Relaxed surfaces of NNb (P63/mmc)

Miller indices refer to the conventional cell with roughly a = 3.0 Å, c = 11.0 Å. A slab's termination, or an adsorbate's site, needn't be the most stable one. Unless it was free, the lattice is the bulk crystal's, which may come from another functional.

A (10-10) slab (16 N and 16 Nb atoms), relaxed in r2SCAN with the first 16 atoms held:
32
Lattice="2.9899 0 0 0 11.0662 0 0 0 26.0003" pbc="T T F"
N 1.495 1.421 10.842
N 1.495 4.112 10.842
Nb 1.495 8.3 10.842
Nb 0 0 11.705
Nb 0 5.533 11.705
Nb 1.495 2.767 12.569
N 1.495 6.954 12.569
N 1.495 9.645 12.569
N 0 1.421 13.432
N 0 4.112 13.432
Nb 0 8.3 13.432
Nb 1.495 0 14.295
Nb 1.495 5.533 14.295
Nb 0 2.767 15.158
N 0 6.954 15.158
N 0 9.645 15.158
Nb 1.495 2.767 7.67
N 0 1.355 8.276
N 0 4.178 8.276
Nb 1.495 0.042 9.319
Nb 1.495 5.491 9.319
N 0 6.941 9.923
N 0 9.658 9.923
Nb 0 2.767 10.079
Nb 1.495 8.3 15.922
N 1.495 1.408 16.077
N 1.495 4.125 16.077
Nb 0 5.575 16.681
Nb 0 11.024 16.681
N 1.495 6.888 17.724
N 1.495 9.711 17.724
Nb 0 8.3 18.33

A (10-11) slab (40 N and 40 Nb atoms), relaxed in r2SCAN with the first 26 atoms held:
80
Lattice="5.9797 0 0 1.4949 11.3651 0 0 0 27.386" pbc="T T F"
N 2.99 8.605 11.688
N 5.98 8.605 11.688
Nb 1.495 7.098 12.222
Nb 4.485 7.098 12.222
Nb 2.99 4.208 12.432
Nb 5.98 4.208 12.432
Nb 1.495 1.317 12.642
Nb 4.485 1.317 12.642
N 1.495 11.175 13.176
N 4.485 11.175 13.176
N 1.495 5.395 13.596
N 4.485 5.395 13.596
Nb 2.99 9.595 13.693
Nb 5.98 9.595 13.693
N 2.99 2.431 13.789
N 5.98 2.431 13.789
N 1.495 8.015 14.21
N 4.485 8.015 14.21
Nb 2.99 6.508 14.743
Nb 5.98 6.508 14.743
Nb 1.495 3.618 14.954
Nb 4.485 3.618 14.954
Nb 2.99 0.727 15.164
Nb 5.98 0.727 15.164
N 2.99 10.586 15.697
N 5.98 10.586 15.697
Nb 5.975 5.563 7.658
Nb 1.535 2.349 7.771
Nb 4.446 2.353 7.769
N 2.993 0.881 8.147
N 5.978 0.889 8.08
N 5.98 3.595 8.542
N 1.467 6.563 8.541
N 4.516 6.583 8.538
N 2.991 3.638 8.694
Nb 2.967 10.781 8.856
Nb 6.009 10.781 8.854
N 1.513 9.212 9.042
N 4.475 9.254 9.071
Nb 2.99 7.662 9.586
Nb 1.423 4.806 9.73
Nb 4.555 4.811 9.733
Nb 5.982 7.767 9.672
Nb 2.991 1.953 10.194
Nb 5.978 1.956 10.178
N 1.496 0.473 10.666
N 4.481 0.469 10.666
N 2.991 5.92 10.997
N 5.98 5.975 11.033
Nb 1.502 10.216 11.058
Nb 4.472 10.196 11.141
N 1.493 3.094 11.258
N 4.488 3.101 11.255
N 2.986 4.725 16.131
N 5.982 4.731 16.128
Nb 4.497 8.995 16.245
Nb 1.488 8.975 16.328
N 1.495 1.851 16.353
N 4.484 1.905 16.389
N 2.993 7.357 16.72
N 5.979 7.353 16.72
Nb 1.497 5.87 17.208
Nb 4.483 5.872 17.192
Nb 1.493 0.059 17.714
Nb 2.919 3.015 17.653
Nb 6.052 3.02 17.656
Nb 4.485 0.163 17.8
N 4.495 9.937 18.315
N 1.477 9.979 18.344
Nb 2.96 8.409 18.532
Nb 6.003 8.41 18.53
N 4.484 4.187 18.692
N 2.959 1.243 18.848
N 6.008 1.263 18.845
N 1.495 4.231 18.844
N 4.482 6.944 19.239
N 1.496 6.936 19.306
Nb 3.029 5.472 19.617
Nb 5.939 5.476 19.615
Nb 1.5 2.263 19.728

A (10-13) slab (40 N and 40 Nb atoms), relaxed in r2SCAN with the first 26 atoms held:
80
Lattice="5.9797 0 0 1.4949 13.5204 0 0 0 25.3765" pbc="T T F"
Nb 2.99 12.314 10.746
Nb 5.98 12.314 10.746
N 2.99 3.708 11.032
N 5.98 3.708 11.032
Nb 2.99 1.553 11.629
Nb 5.98 1.553 11.629
N 1.495 12.919 12.225
N 4.485 12.919 12.225
Nb 1.495 4.314 12.512
Nb 4.485 4.314 12.512
N 2.99 5.911 12.578
N 5.98 5.911 12.578
Nb 1.495 7.57 12.688
Nb 4.485 7.57 12.688
N 2.99 9.229 12.798
N 5.98 9.229 12.798
Nb 1.495 10.826 12.865
Nb 4.485 10.826 12.865
N 1.495 2.221 13.151
N 4.485 2.221 13.151
Nb 1.495 0.066 13.748
Nb 4.485 0.066 13.748
N 2.99 11.432 14.344
N 5.98 11.432 14.344
Nb 2.99 2.826 14.631
Nb 5.98 2.826 14.631
Nb 5.975 4.572 7.762
N 5.979 2.433 7.993
N 2.983 9.14 8.059
N 5.978 9.225 8.117
N 2.99 2.444 8.255
N 2.984 12.328 8.433
Nb 1.465 7.643 8.508
Nb 4.511 7.644 8.51
Nb 1.524 10.684 8.541
Nb 4.449 10.657 8.536
N 5.982 12.325 8.471
Nb 5.972 0.45 8.695
Nb 2.997 0.359 8.764
N 1.476 5.345 8.846
N 4.5 5.339 8.851
Nb 1.508 3.098 9.402
Nb 4.472 3.094 9.42
N 1.473 0.966 10.135
N 4.503 0.961 10.142
Nb 2.987 5.784 10.345
Nb 5.979 5.845 10.419
Nb 2.993 9.161 10.449
N 1.518 7.465 10.549
Nb 5.975 9.098 10.47
N 4.46 7.461 10.55
N 1.479 10.748 10.62
N 4.499 10.747 10.616
N 1.51 4.392 14.757
N 4.47 4.393 14.761
N 1.472 7.675 14.827
N 4.51 7.678 14.826
Nb 2.994 6.042 14.907
Nb 5.977 5.979 14.927
Nb 2.99 9.294 14.957
Nb 5.982 9.356 15.031
N 2.971 0.658 15.234
N 6.001 0.653 15.241
Nb 1.482 12.042 15.975
Nb 4.497 12.045 15.956
N 1.514 9.795 16.53
N 4.47 9.801 16.526
Nb 4.478 1.26 16.612
Nb 1.503 1.17 16.682
Nb 1.466 4.456 16.835
Nb 4.52 4.483 16.84
N 2.988 2.815 16.905
N 5.985 2.812 16.944
Nb 1.525 7.496 16.869
Nb 4.459 7.496 16.867
N 5.98 12.696 17.121
N 2.992 5.915 17.26
N 5.986 6 17.317
N 2.991 12.707 17.383
Nb 2.995 10.567 17.614

A (10-12) slab (20 N and 20 Nb atoms), relaxed in r2SCAN with the first 15 atoms held:
40
Lattice="2.9899 0 0 0 12.218 0 0 0 25.9356" pbc="T T F"
N 1.495 1.896 11.087
N 0 4.835 11.51
Nb 1.495 12.163 12.08
N 0 10.578 12.292
Nb 0 2.817 12.471
Nb 1.495 8.926 12.471
N 0 7.273 12.651
Nb 1.495 5.688 12.862
N 0 0.798 13.433
N 1.495 3.738 13.855
Nb 0 11.065 14.426
N 1.495 9.481 14.637
Nb 1.495 1.719 14.816
Nb 0 7.828 14.816
N 1.495 6.175 14.996
N 0 0.568 7.501
Nb 1.495 2.147 7.552
N 0 9.611 7.65
Nb 0 5.031 7.932
Nb 1.495 11.162 7.859
Nb 1.495 8.14 8.272
N 0 3.009 8.754
N 1.495 6.111 9.107
Nb 0 1.058 9.766
Nb 0 10.117 9.939
N 1.495 11.725 9.911
Nb 1.495 4.009 9.985
N 1.495 8.494 10.329
Nb 0 6.839 10.525
Nb 0 4.572 15.176
N 1.495 11.972 15.85
N 0 2.57 16.144
Nb 1.495 9.909 16.824
Nb 1.495 6.696 16.976
N 0 8.273 17.052
Nb 1.495 3.462 17.405
N 0 5.035 17.396
Nb 0 0.456 17.466
N 0 10.84 17.976
N 1.495 1.469 18.264

A (20-21) slab (32 N and 32 Nb atoms), relaxed in r2SCAN with the first 27 atoms held:
64
Lattice="2.9899 0 0 1.4949 22.2833 0 0 0 26.5672" pbc="T T F"
Nb 2.99 13.338 11.248
Nb 1.495 21.682 11.355
Nb 1.495 7.742 11.462
N 2.99 17.497 11.734
N 1.495 11.901 11.949
Nb 2.99 4.894 11.998
N 2.99 20.17 12.047
N 1.495 14.574 12.261
Nb 1.495 2.046 12.534
Nb 2.99 10.389 12.641
Nb 1.495 18.733 12.748
N 1.495 6.205 13.02
N 2.99 0.609 13.234
N 1.495 8.878 13.333
Nb 2.99 15.885 13.284
N 2.99 3.282 13.547
Nb 1.495 13.037 13.819
Nb 2.99 21.381 13.927
Nb 2.99 7.441 14.034
N 1.495 17.196 14.306
N 2.99 11.6 14.52
Nb 1.495 4.593 14.569
N 1.495 19.869 14.619
N 2.99 14.273 14.833
Nb 2.99 1.745 15.105
Nb 1.495 10.089 15.212
Nb 2.99 18.432 15.32
Nb 1.495 2.616 7.69
N 2.99 1.149 8.13
N 2.99 3.94 8.457
Nb 1.495 13.528 8.858
Nb 2.99 22.005 9.016
N 1.495 17.761 9.337
N 2.99 12.078 9.383
N 1.495 20.477 9.391
N 2.99 14.884 9.579
Nb 1.495 5.119 9.653
Nb 2.99 2.335 10.075
Nb 2.99 19.035 10.114
Nb 1.495 10.667 10.291
N 2.99 6.495 10.396
Nb 1.495 16.226 10.432
N 1.495 0.931 10.71
N 2.99 9.176 10.707
N 1.495 3.552 11.023
N 2.99 5.932 15.544
N 1.495 0.297 15.855
N 2.99 8.555 15.859
Nb 1.495 15.617 15.96
N 1.495 2.987 16.174
Nb 1.495 21.084 16.299
Nb 1.495 7.144 16.493
Nb 2.99 12.691 16.488
Nb 2.99 4.36 16.913
N 2.99 16.994 16.905
N 1.495 11.258 17.201
N 2.99 19.731 17.241
N 1.495 13.943 17.473
Nb 2.99 9.736 17.566
Nb 1.495 18.28 17.743
N 1.495 5.53 18.108
Nb 2.99 15.334 18.146
N 1.495 8.323 18.446
Nb 2.99 6.852 18.882
